Relaxed structures: amorphous Al61Si39 oxynitride with 12% N

A learned potential made each cell by melting and quenching, and DFT then relaxed it at 0 K.

A cell of the glass, with its volume free (Al23N7O54Si15), relaxed in r2SCAN+rVV10:
99
Lattice="10.6912 0 0 0 10.6912 0 0 0 10.6912" pbc="T T T"
Si 3.777 6.209 0.318
Al 2.76 0.526 0.434
O 4.022 7.824 0.549
Si 6.655 10.391 0.481
O 0.244 5.551 0.689
O 7.42 3.94 0.927
Al 5.794 7.478 0.944
Al 10.391 0.5 1.009
O 6.767 8.879 0.956
O 4.952 3.555 1.202
Al 0.367 3.889 1.162
O 1.334 1.049 1.409
Al 6.342 2.464 1.447
O 1.248 8.067 1.555
Al 2.868 8.698 1.564
O 3.588 10.305 1.745
O 6.113 0.682 1.773
O 3.532 5.636 1.819
O 9.689 3.434 2.139
O 1.837 3.536 2.117
Al 3.607 3.831 2.249
O 9.396 0.423 2.419
Si 8.216 4.036 2.383
O 9.406 7.508 2.391
O 5.984 6.749 2.54
Si 0.191 7.934 2.761
Al 4.643 0.364 2.933
O 3.689 1.913 2.866
Al 1.879 2.001 3.039
O 7.159 2.852 3.103
Al 7.827 7.08 3.113
O 3.55 7.994 3.068
O 8.101 5.342 3.266
Al 4.365 6.353 3.362
O 0.331 9.431 3.488
Si 10.225 0.115 3.779
O 4.066 4.531 3.866
O 0.598 1.328 3.995
O 0.917 7.053 3.985
O 7.465 8.49 3.97
N 4.948 10.16 4.526
Al 3.942 8.657 4.639
Al 6.717 2.463 4.813
O 2.259 2.83 4.876
Al 6.858 9.614 5.063
Si 3.693 3.592 5.207
O 4.237 6.943 5.156
O 9.499 10.673 5.246
Si 1.15 7.786 5.394
N 6.98 0.733 5.484
N 4.999 2.579 5.563
O 2.408 8.867 5.561
O 9.856 2.436 5.941
Al 0.959 2.195 5.961
O 10.545 8.443 6.024
Al 5.144 0.726 6.145
O 9.848 5.077 6.207
O 1.157 0.488 6.348
Al 8.536 1.189 6.272
N 7.529 3.259 6.284
O 3.468 4.557 6.448
O 1.552 6.636 6.535
Al 3.38 6.248 6.594
O 7.254 8.862 6.617
Si 9.079 3.753 6.655
Al 10.478 10.055 6.714
Al 2.41 10.115 6.926
O 3.997 10.539 7.123
Al 5.92 3.232 7.23
Al 10.521 6.276 7.259
O 1.156 2.938 7.59
O 9.218 0.259 7.794
O 9.218 7.234 7.799
Si 7.811 8.002 7.84
O 5.594 1.597 7.92
O 4.164 6.741 8.035
O 1.152 9.506 8.042
O 9.347 3.485 8.271
O 6.736 6.943 8.357
N 5.721 4.389 8.567
Si 0.226 3.542 8.739
O 0.444 5.274 8.723
Si 5.468 6.04 8.691
O 8.027 9.043 9.102
Si 8.896 10.344 9.365
Si 5.143 1.298 9.456
O 0.67 7.629 9.643
Si 0.954 9.22 9.644
O 3.623 1.495 9.985
O 5.578 10.492 9.965
O 2.544 5.796 10.094
Si 0.945 6.121 10.09
N 10.376 10.211 10.175
O 6.175 2.272 10.3
O 0.397 3.062 10.267
Al 5.981 4.139 10.39
N 5.402 5.997 10.484
O 2.28 9.652 10.451
O 8.053 0.407 10.588

A cell of the glass, with its volume free (Al24N8O54Si15), relaxed in r2SCAN+rVV10:
101
Lattice="10.5424 0 0 0 10.5424 0 0 0 10.5424" pbc="T T T"
Al 3.857 2.418 0.037
O 5.708 2.881 0.342
Al 9.744 3.931 0.373
Al 2.85 7.858 0.464
O 5.498 5.467 0.574
O 0.126 5.583 0.619
O 9.409 9.056 0.699
O 3.699 9.388 0.872
Si 5.373 9.357 0.964
O 10.258 1.102 1.104
Si 6.526 6.651 1.121
Al 2.702 0.245 1.623
Si 10.153 10.101 1.648
O 5.775 0.18 1.685
Al 6.169 4.101 1.671
N 2.144 7.101 1.923
N 5.796 7.964 1.928
O 1.19 9.723 1.86
N 3.619 2.09 1.98
Si 1.123 5.795 2.041
O 9.286 3.716 2.086
O 1.963 4.358 2.086
O 7.295 5.559 2.154
Al 5.398 1.507 2.732
O 6.771 2.71 2.699
Si 3.19 3.571 2.833
O 4.76 4.341 2.798
Al 8.919 5.307 2.921
O 10.46 6.011 3.093
Al 1.859 8.502 3.085
O 9.531 10.023 3.116
O 3.061 9.916 3.249
Al 8.402 2.851 3.413
Si 5.591 7.743 3.647
O 4.399 6.635 3.819
O 4.846 1.038 4.295
O 6.995 7.327 4.325
O 8.58 4.417 4.372
Si 4.565 5.111 4.4
N 3.154 4.105 4.493
O 1.107 8.022 4.501
O 5.092 9.003 4.533
Si 9.208 0.019 4.606
N 8.943 1.653 4.604
Si 4.021 10.234 4.576
O 7.886 9.841 5.098
O 1.748 2.093 5.3
O 0.038 10.23 5.627
N 5.498 5.216 5.738
Al 7.425 8.318 5.702
O 2.997 10.168 5.795
Si 2.806 3.16 5.884
Al 0.238 8.424 5.89
Al 9.313 4.575 5.951
Al 1.58 0.597 6.133
O 7.076 2.885 6.137
Si 8.502 2.124 6.194
O 9.074 7.926 6.308
O 10.526 5.759 6.389
O 4.112 2.577 6.602
O 9.681 3.101 6.713
Al 5.074 6.547 6.927
Al 6.515 4.368 7.033
Al 1.661 5.99 6.991
O 2.125 4.152 7.06
O 8.09 5.333 7.064
O 3.328 6.796 7.116
O 6.215 7.992 7.079
O 8.542 0.891 7.226
O 1.149 7.843 7.274
O 5.888 0.205 7.389
Al 9.253 6.598 7.409
Al 5.27 1.765 7.558
O 1.847 1.021 7.818
O 5.547 5.485 8.274
Al 6.159 9.356 8.299
O 6.282 3.046 8.397
Al 2.619 7.987 8.359
O 3.409 9.519 8.559
Si 8.651 0.449 8.738
O 8.03 9.459 8.748
O 1.319 5.644 8.754
Si 2.89 0.454 8.909
Al 1.73 3.93 8.875
O 9.537 7.141 9.034
O 4.241 1.434 9.097
O 10.185 0.433 9.224
Al 4.479 5.428 9.642
O 3.713 6.999 9.734
O 7.722 1.33 9.76
Si 7.005 2.783 9.822
O 3.346 3.98 9.782
Al 0.483 6.718 9.824
N 0.429 3.075 9.867
O 1.51 8.113 9.878
Al 8.55 8.292 9.977
O 5.863 9.16 10.006
Si 0.522 1.433 10.212
O 8.05 3.897 10.322
N 2.188 0.944 10.434
O 7.503 7.073 10.522

A cell of the glass, with its volume free (Al23N7O54Si15), relaxed in r2SCAN+rVV10:
99
Lattice="10.3522 0 0 0 10.3522 0 0 0 10.3522" pbc="T T T"
O 4.623 8.971 0.112
Si 7.927 1.585 0.437
O 8.822 2.939 0.376
O 3.938 1.118 0.64
O 0.398 4.678 0.644
O 6.411 2.204 0.824
Al 5.996 8.385 1.049
Si 2.304 1.567 1.131
O 4.616 4.258 1.084
O 7.161 5.487 1.324
O 8.705 0.589 1.593
O 6.413 10.168 1.7
O 1.56 0.351 1.898
Al 5.279 1.198 2.033
O 1.839 6.427 2.005
Si 0.588 5.436 2.051
O 7.563 8.058 2.073
O 2.725 2.682 2.252
O 9.617 6.369 2.389
Si 7.849 9.598 2.53
Al 10.326 0.365 2.554
Si 4.769 4.298 2.639
O 5.072 7.996 2.562
Al 7.848 6.01 2.818
O 9.562 9.201 3.067
O 4.151 0.248 3.21
O 5.41 2.778 3.162
N 0.746 4.276 3.301
O 8.335 4.276 3.536
O 5.933 5.125 3.512
Si 2.25 3.596 3.568
Al 2.47 6.643 3.588
N 3.475 4.867 3.676
Al 9.809 7.552 3.729
Si 4.499 8.95 3.687
O 10.166 1.588 3.763
Al 9.738 3.299 4.047
O 3.008 8.308 3.983
O 7.352 10.067 4.011
Al 6.864 3.544 4.174
O 8.226 6.897 4.434
Al 3.035 0.849 4.512
N 0.963 7.089 4.703
O 7.626 2.132 4.774
N 2.41 2.547 4.873
O 1.555 10.307 4.975
Al 4.833 5.116 5.102
O 5.11 9.287 5.113
Si 7.661 0.618 5.309
Al 1.869 8.615 5.488
Al 0.294 1.207 5.598
O 4.591 6.717 5.571
O 6.648 4.641 5.731
O 10.059 2.941 5.788
O 9.117 0.143 5.878
Al 7.838 6.024 5.901
O 4.002 1.113 6.051
Si 3.342 2.636 6.32
O 4.452 3.839 6.284
Al 0.521 6.459 6.394
O 9.399 5.438 6.504
O 6.615 0.59 6.586
Al 4.93 10.036 6.724
O 0.496 8.245 6.918
N 3.079 8.64 6.92
Si 4.296 7.478 6.96
Al 9.357 3.733 7.148
O 1.774 5.606 7.222
O 0.462 0.809 7.367
O 7.03 6.367 7.407
O 5.593 8.417 7.476
Al 9.684 9.589 7.502
O 2.473 2.574 7.632
O 7.752 3.163 7.612
Al 6.286 4.262 7.625
O 8.185 8.719 7.68
Al 6.625 1.512 8.149
O 4.182 6.297 8.074
Si 6.978 7.833 8.21
Al 1.756 8.6 8.406
O 5.085 0.377 8.503
O 5.471 2.835 8.538
O 0.004 3.719 8.628
Si 2.663 5.922 8.585
Al 1.098 0.667 9.004
Al 1.775 3.334 9
O 0.241 9.473 9.091
O 2.63 10.083 9.152
O 7.78 0.914 9.348
O 1.984 7.167 9.312
O 6.285 4.883 9.364
O 2.806 4.602 9.465
O 8.724 5.446 9.578
Si 4.13 10.255 9.734
N 6.833 7.537 9.863
Si 9.594 4.173 10.031
N 1.416 2.009 10.166
Al 5.518 3.517 10.177
Si 7.269 5.951 10.157

A cell of the glass, with its volume free (Al24N8O54Si15), relaxed in r2SCAN+rVV10:
101
Lattice="10.4048 0 0 0 10.4048 0 0 0 10.4048" pbc="T T T"
O 4.938 4.225 0.057
Al 6.06 0.597 0.223
O 9.64 1.861 0.229
Al 7.375 5.818 0.199
O 6.053 9.118 0.211
O 9.955 9.66 0.419
O 7.573 4.064 0.793
Si 0.223 8.219 0.776
Si 3.557 4.261 0.88
Al 1.106 2.352 1.035
N 2.974 2.655 0.967
O 1.775 8.359 1.036
N 0.204 4.079 1.121
Si 5.974 7.854 1.287
O 7.478 0.473 1.441
O 5.779 2.154 1.476
O 4.409 7.546 1.718
O 7.243 6.605 1.828
Al 9.194 1.01 1.929
Al 3.15 8.78 1.947
Si 7.004 3.159 2.036
O 9.779 7.627 2.057
O 3.194 0.093 2.376
O 0.552 1.336 2.414
N 3.381 4.925 2.387
Al 4.334 1.566 2.553
O 8.525 2.61 2.594
Al 9.832 3.922 2.752
Si 8.576 6.823 2.805
N 6.427 8.73 2.75
Si 6.934 10.305 2.939
O 8.967 5.33 3.246
Al 3.955 6.349 3.335
O 6.41 3.847 3.357
O 8.601 10.37 3.441
O 2.929 7.856 3.507
Al 1.868 0.83 3.661
N 5.684 0.768 3.724
O 3.131 2.281 3.697
Al 2.612 3.983 3.696
O 0.879 9.397 3.858
O 0.775 3.649 3.953
N 5.56 6.213 4.235
N 8.358 7.584 4.347
Al 6.436 7.762 4.298
Al 9.518 9.143 4.322
Si 2.16 8.726 4.624
Si 6.225 4.761 4.696
O 2.819 5.425 4.8
O 3.058 10.041 4.961
Al 4.81 10.362 5.08
O 1.155 1.396 5.196
O 0.205 5.915 5.239
Si 0.68 2.873 5.454
Al 8.934 6.169 5.464
O 5.417 8.657 5.46
O 5.244 3.9 5.694
O 7.61 4.919 5.662
O 1.949 7.685 5.821
Si 1.638 5.748 5.891
O 9.589 2.878 6.027
O 9.8 9.281 5.973
O 1.593 3.931 6.369
O 7.626 1.245 6.584
O 5.043 0.042 6.925
Si 5.196 8.77 7.119
Si 8.943 1.92 7.205
O 8.919 6.284 7.249
Si 5.18 3.945 7.301
O 1.798 6.062 7.532
Si 10.104 9.609 7.47
Al 2.216 7.814 7.575
Al 6.297 1.078 7.678
Al 7.981 4.807 7.68
O 3.909 8.063 7.751
O 5.493 2.548 7.937
O 3.9 4.787 7.89
O 6.508 8.349 7.855
N 9.994 0.825 7.952
O 6.243 5.032 8.037
O 1.115 9.032 8.075
Al 2.143 4.148 8.159
O 8.502 3.136 8.275
O 9.033 8.777 8.391
O 2.807 2.567 8.577
Al 9.198 7.006 8.859
O 0.545 4.179 9.019
O 7.024 0.394 9.134
Al 4.844 5.511 9.304
Al 7.357 8.956 9.26
O 8.613 5.263 9.418
Al 0.028 0.558 9.691
Si 3.111 1.72 9.901
O 4.403 0.766 10.007
Al 9.357 3.612 9.956
O 0.228 6.953 10.034
O 2.705 5.25 10.149
O 8.035 7.505 10.084
O 1.633 0.981 10.209
O 5.777 6.611 10.304
Al 0.953 5.293 10.372
